Relaxed crystal structures

Ni5ZnSi2 (Cmmm), relaxed in r2SCAN:
{"group": "Cmmm", "cell": {"a": 6.701, "b": 7.164, "c": 3.604}, "sites": [["Ni", "2a", 0, 0, 0], ["Ni", "4e", 0.25, 0.25, 0], ["Ni", "4h", 0.2678, 0, 0.5], ["Zn", "2b", 0.5, 0, 0], ["Si", "4j", 0, 0.2211, 0.5]]}

Ni2BeZn (P4/mmm), relaxed in r2SCAN:
{"group": "P4/mmm", "cell": {"a": 2.584, "c": 6.063}, "sites": [["Be", "1a", 0, 0, 0], ["Zn", "1b", 0, 0, 0.5], ["Ni", "2h", 0.5, 0.5, 0.2152]]}

NiZnAs (F-43m), relaxed in PBEsol:
{"group": "F-43m", "cell": {"a": 5.596}, "sites": [["Zn", "4a", 0, 0, 0], ["As", "4b", 0.5, 0.5, 0.5], ["Ni", "4c", 0.25, 0.25, 0.25]]}

Ni4Zn2Si (P4/mmm), relaxed in r2SCAN:
{"group": "P4/mmm", "cell": {"a": 3.692, "c": 6.089}, "sites": [["Si", "1a", 0, 0, 0], ["Zn", "1b", 0, 0, 0.5], ["Zn", "1d", 0.5, 0.5, 0.5], ["Ni", "4i", 0, 0.5, 0.2168]]}

Ni3Be2Zn2 (I4/mmm), relaxed in r2SCAN:
{"group": "I4/mmm", "cell": {"a": 2.581, "c": 21.593}, "sites": [["Ni", "2a", 0, 0, 0], ["Ni", "4e", 0, 0, 0.1208], ["Be", "4e", 0, 0, 0.439], ["Zn", "4e", 0, 0, 0.2987]]}

Ni3CuBe2Zn (I4mm), relaxed in r2SCAN:
{"group": "I4mm", "cell": {"a": 2.574, "c": 20.968}, "sites": [["Ni", "2a", 0, 0, 0], ["Ni", "2a", 0, 0, 0.1238], ["Ni", "2a", 0, 0, 0.8757], ["Be", "2a", 0, 0, 0.4375], ["Be", "2a", 0, 0, 0.5632], ["Cu", "2a", 0, 0, 0.7055], ["Zn", "2a", 0, 0, 0.2927]]}

Ni3Be2ZnGe (Cmcm), relaxed in r2SCAN:
{"group": "Cmcm", "cell": {"a": 2.641, "b": 21.655, "c": 5.268}, "sites": [["Ni", "4a", 0, 0, 0], ["Ni", "8f", 0, 0.1186, 0.0009], ["Be", "4c", 0, 0.4408, 0.25], ["Be", "4c", 0, 0.5589, 0.25], ["Zn", "4c", 0, 0.3026, 0.25], ["Ge", "4c", 0, 0.6927, 0.25]]}

Ni4Hg2ZnAl2 (I4/mmm), relaxed in r2SCAN:
{"group": "I4/mmm", "cell": {"a": 2.918, "c": 28.878}, "sites": [["Zn", "2a", 0, 0, 0], ["Ni", "4e", 0, 0, 0.4518], ["Al", "4e", 0, 0, 0.0957], ["Ni", "4e", 0, 0, 0.3589], ["Hg", "4e", 0, 0, 0.2053]]}

Ni4Hg2ZnAl2 (I4/mmm), relaxed in PBEsol:
{"group": "I4/mmm", "cell": {"a": 2.915, "c": 28.45}, "sites": [["Zn", "2a", 0, 0, 0], ["Ni", "4e", 0, 0, 0.4515], ["Al", "4e", 0, 0, 0.0967], ["Ni", "4e", 0, 0, 0.3574], ["Hg", "4e", 0, 0, 0.2067]]}

Ni4Be2Zn (I4mm), relaxed in PBEsol:
{"group": "I4mm", "cell": {"a": 2.561, "c": 20.616}, "sites": [["Ni", "2a", 0, 0, 0], ["Ni", "2a", 0, 0, 0.126], ["Ni", "2a", 0, 0, 0.8737], ["Be", "2a", 0, 0, 0.436], ["Be", "2a", 0, 0, 0.5642], ["Ni", "2a", 0, 0, 0.7063], ["Zn", "2a", 0, 0, 0.289]]}

Ni4Be2Zn (I4mm), relaxed in r2SCAN:
{"group": "I4mm", "cell": {"a": 2.569, "c": 20.639}, "sites": [["Ni", "2a", 0, 0, 0], ["Ni", "2a", 0, 0, 0.126], ["Ni", "2a", 0, 0, 0.8738], ["Be", "2a", 0, 0, 0.436], ["Be", "2a", 0, 0, 0.5642], ["Ni", "2a", 0, 0, 0.7064], ["Zn", "2a", 0, 0, 0.2891]]}
